Relaxed crystal structures

HoMnPS (P4/nmm), relaxed in r2SCAN+rVV10:
{"group": "P4/nmm", "origin": 2, "cell": {"a": 3.711, "c": 11.545}, "sites": [["Ho", "2c", 0.25, 0.25, 0.15], ["Mn", "2c", 0.25, 0.25, 0.5886], ["P", "2c", 0.25, 0.25, 0.3791], ["S", "2c", 0.25, 0.25, 0.8959]]}

HoMnPS (Pnma), relaxed in r2SCAN+rVV10:
{"group": "Pnma", "cell": {"a": 13.491, "b": 3.971, "c": 6.459}, "sites": [["Ho", "4c", 0.1345, 0.25, 0.0263], ["Mn", "4c", 0.9434, 0.25, 0.3843], ["P", "4c", 0.969, 0.25, 0.7497], ["S", "4c", 0.2884, 0.25, 0.2938]]}

HoMnPS (P21/c), relaxed in r2SCAN+rVV10:
{"group": "P2_1/c", "cell": {"a": 6.521, "b": 7.142, "c": 6.698, "beta": 98.18}, "sites": [["Ho", "4e", 0.3119, 0.0598, 0.1927], ["Mn", "4e", 0.086, 0.6642, 0.0658], ["P", "4e", 0.0888, 0.3957, 0.2735], ["S", "4e", 0.5721, 0.2705, -0.0059]]}

HoMnPS (P3m1), relaxed in r2SCAN+rVV10:
{"group": "P3m1", "cell": {"a": 3.93, "c": 6.451}, "sites": [["Ho", "1a", 0, 0, 0], ["P", "1b", "1/3", "2/3", 0.2636], ["Mn", "1c", "2/3", "1/3", 0.4089], ["S", "1c", "2/3", "1/3", 0.7761]]}

HoMnPS (P4/nmm), relaxed in r2SCAN+rVV10:
{"group": "P4/nmm", "origin": 2, "cell": {"a": 3.894, "c": 11.213}, "sites": [["Ho", "2c", 0.25, 0.25, 0.14], ["Mn", "2b", 0.75, 0.25, 0.5], ["P", "2c", 0.25, 0.25, 0.3788], ["S", "2c", 0.25, 0.25, 0.8871]]}

HoMnPS (P3m1), relaxed in r2SCAN+rVV10:
{"group": "P3m1", "cell": {"a": 3.946, "c": 25.632}, "sites": [["Ho", "1a", 0, 0, 0], ["P", "1b", "1/3", "2/3", 0.0645], ["Ho", "1c", "2/3", "1/3", 0.1281], ["P", "1a", 0, 0, 0.1918], ["Ho", "1b", "1/3", "2/3", 0.2553], ["P", "1c", "2/3", "1/3", 0.319], ["Ho", "1a", 0, 0, 0.3823], ["P", "1b", "1/3", "2/3", 0.4476], ["Mn", "1c", "2/3", "1/3", 0.4839], ["S", "1c", "2/3", "1/3", 0.5761], ["Mn", "1a", 0, 0, 0.6051], ["S", "1a", 0, 0, 0.6984], ["Mn", "1b", "1/3", "2/3", 0.728], ["S", "1b", "1/3", "2/3", 0.8213], ["Mn", "1c", "2/3", "1/3", 0.8507], ["S", "1c", "2/3", "1/3", 0.9439]]}

HoMnPS (P63mc), relaxed in r2SCAN+rVV10:
{"group": "P6_3mc", "cell": {"a": 3.934, "c": 12.9}, "sites": [["Ho", "2b", "1/3", "2/3", 0], ["P", "2b", "2/3", "1/3", 0.1316], ["Mn", "2a", 0, 0, 0.2045], ["S", "2a", 0, 0, 0.3883]]}

HoMnPS (P-3m1), relaxed in r2SCAN+rVV10:
{"group": "P-3m1", "cell": {"a": 4.001, "c": 12.49}, "sites": [["Ho", "2c", 0, 0, 0.2807], ["Mn", "2d", "1/3", "2/3", 0.9309], ["P", "2d", "1/3", "2/3", 0.1278], ["S", "2d", "1/3", "2/3", 0.6228]]}

HoMnPS (C2/m), relaxed in r2SCAN+rVV10:
{"group": "C2/m", "cell": {"a": 13.539, "b": 7.874, "c": 12.706, "beta": 99.05}, "sites": [["Ho", "4i", 0.0382, 0, 0.2586], ["Ho", "4i", 0.5362, 0, 0.2602], ["Ho", "8j", 0.2875, 0.2487, 0.2708], ["Mn", "4i", 0.8355, 0, 0.0607], ["Mn", "8j", 0.0946, 0.2541, 0.0632], ["Mn", "4h", 0, 0.2459, 0.5], ["P", "4i", 0.1898, 0, 0.1305], ["P", "4i", 0.6883, 0, 0.14], ["P", "8j", 0.9319, 0.2503, 0.1263], ["S", "4i", 0.8962, 0, 0.3862], ["S", "4i", 0.3953, 0, 0.3876], ["S", "8j", 0.1315, 0.2494, 0.3795]]}

HoMnPS (Cmc21), relaxed in r2SCAN+rVV10:
{"group": "Cmc2_1", "cell": {"a": 3.951, "b": 15.284, "c": 5.638}, "sites": [["Ho", "4a", 0, 0.6831, 0.06], ["Mn", "4a", 0, 0.0896, 0.525], ["P", "4a", 0, 0.6841, 0.5641], ["S", "4a", 0, 0.066, 0.0889]]}

HoMnPS (Pmn21), relaxed in r2SCAN+rVV10:
{"group": "Pmn2_1", "cell": {"a": 3.96, "b": 20.323, "c": 6.458}, "sites": [["Ho", "2a", 0, 0.5748, 0], ["Ho", "2a", 0, 0.9233, 0.0521], ["Ho", "2a", 0, 0.2532, 0.4979], ["Mn", "2a", 0, 0.1282, 0.1398], ["Mn", "2a", 0, 0.3611, 0.9131], ["Mn", "2a", 0, 0.7954, 0.4084], ["P", "2a", 0, 0.8135, 0.7734], ["P", "2a", 0, 0.1453, 0.7769], ["P", "2a", 0, 0.6891, 0.2521], ["S", "2a", 0, 0.0256, 0.3186], ["S", "2a", 0, 0.3668, 0.2795], ["S", "2a", 0, 0.4682, 0.7516]]}

HoMnPS (Pnma), relaxed in r2SCAN+rVV10:
{"group": "Pnma", "cell": {"a": 27.15, "b": 3.955, "c": 6.455}, "sites": [["Ho", "4c", 0.9348, 0.25, 0.5276], ["Ho", "4c", 0.194, 0.25, 0.4756], ["Mn", "4c", 0.0288, 0.25, 0.8828], ["Mn", "4c", 0.8542, 0.25, 0.1116], ["P", "4c", 0.0156, 0.25, 0.2465], ["P", "4c", 0.1083, 0.25, 0.727], ["S", "4c", 0.7739, 0.25, 0.2724], ["S", "4c", 0.8497, 0.25, 0.7453]]}

HoMnPS (Pnma), relaxed in r2SCAN+rVV10:
{"group": "Pnma", "cell": {"a": 40.725, "b": 3.955, "c": 6.453}, "sites": [["Ho", "4c", 0.9567, 0.25, 0.5285], ["Ho", "4c", 0.1273, 0.25, 0.4629], ["Ho", "4c", 0.7874, 0.25, 0.5224], ["Mn", "4c", 0.0195, 0.25, 0.8833], ["Mn", "4c", 0.9002, 0.25, 0.126], ["Mn", "4c", 0.1804, 0.25, 0.8865], ["P", "4c", 0.0101, 0.25, 0.2464], ["P", "4c", 0.0725, 0.25, 0.7254], ["P", "4c", 0.8454, 0.25, 0.272], ["S", "4c", 0.9009, 0.25, 0.7574], ["S", "4c", 0.1844, 0.25, 0.2525], ["S", "4c", 0.2341, 0.25, 0.7286]]}

HoMnPS (P21/m), relaxed in r2SCAN+rVV10:
{"group": "P2_1/m", "cell": {"a": 13.814, "b": 3.947, "c": 6.452, "beta": 89.29}, "sites": [["Ho", "2e", 0.8714, 0.25, 0.5319], ["Ho", "2e", 0.3798, 0.25, 0.4664], ["Mn", "2e", 0.0567, 0.25, 0.8819], ["Mn", "2e", 0.7113, 0.25, 0.1214], ["P", "2e", 0.0302, 0.25, 0.2461], ["P", "2e", 0.213, 0.25, 0.7223], ["S", "2e", 0.5535, 0.25, 0.2801], ["S", "2e", 0.7043, 0.25, 0.7557]]}

HoMgPS (P3m1), no spin, relaxed in r2SCAN+rVV10:
{"group": "P3m1", "cell": {"a": 3.999, "c": 6.61}, "sites": [["Ho", "1a", 0, 0, 0], ["P", "1b", "1/3", "2/3", 0.2483], ["Mg", "1c", "2/3", "1/3", 0.4172], ["S", "1c", "2/3", "1/3", 0.7835]]}

HoMgPS (Pnma), no spin, relaxed in r2SCAN+rVV10:
{"group": "Pnma", "cell": {"a": 27.413, "b": 4.015, "c": 6.609}, "sites": [["Ho", "4c", 0.9347, 0.25, 0.5402], ["Ho", "4c", 0.1936, 0.25, 0.4246], ["Mg", "4c", 0.035, 0.25, 0.8842], ["Mg", "4c", 0.8446, 0.25, 0.1432], ["P", "4c", 0.0138, 0.25, 0.2563], ["P", "4c", 0.1135, 0.25, 0.6906], ["S", "4c", 0.768, 0.25, 0.3431], ["S", "4c", 0.8528, 0.25, 0.7773]]}

HoMnPS (P-1), relaxed in r2SCAN+rVV10:
{"group": "P-1", "cell": {"a": 6.76, "b": 6.758, "c": 24.441, "alpha": 92.63, "beta": 92.66, "gamma": 119.98}, "sites": [["Ho", "2i", 0.0406, 0.0405, 0.1217], ["Ho", "2i", 0.0901, 0.4223, 0.2627], ["Ho", "2i", 0.2477, 0.2454, 0.7373], ["Ho", "2i", 0.2896, 0.623, 0.8681], ["Ho", "2i", 0.338, 0.6715, 0.0146], ["Ho", "2i", 0.4202, 0.0845, 0.2627], ["Mn", "2i", 0.124, 0.7915, 0.3771], ["Mn", "2i", 0.2063, 0.8733, 0.6229], ["Mn", "2i", 0.1545, 0.1545, 0.4638], ["Mn", "2i", 0.1787, 0.5121, 0.5361], ["Mn", "2i", 0.4593, 0.457, 0.3771], ["Mn", "2i", 0.4877, 0.8211, 0.4636], ["P", "2i", 0.1455, 0.4791, 0.4373], ["P", "2i", 0.1078, 0.1074, 0.3236], ["P", "2i", 0.1875, 0.1876, 0.5626], ["P", "2i", 0.2256, 0.5594, 0.6767], ["P", "2i", 0.4412, 0.7741, 0.324], ["P", "2i", 0.4793, 0.1462, 0.4375], ["S", "2i", 0.011, 0.6599, 0.9383], ["S", "2i", 0.0577, 0.7373, 0.1918], ["S", "2i", 0.2565, 0.9303, 0.8082], ["S", "2i", 0.299, 0.3306, 0.9383], ["S", "2i", 0.3716, 0.0522, 0.0616], ["S", "2i", 0.3902, 0.3838, 0.1918]]}
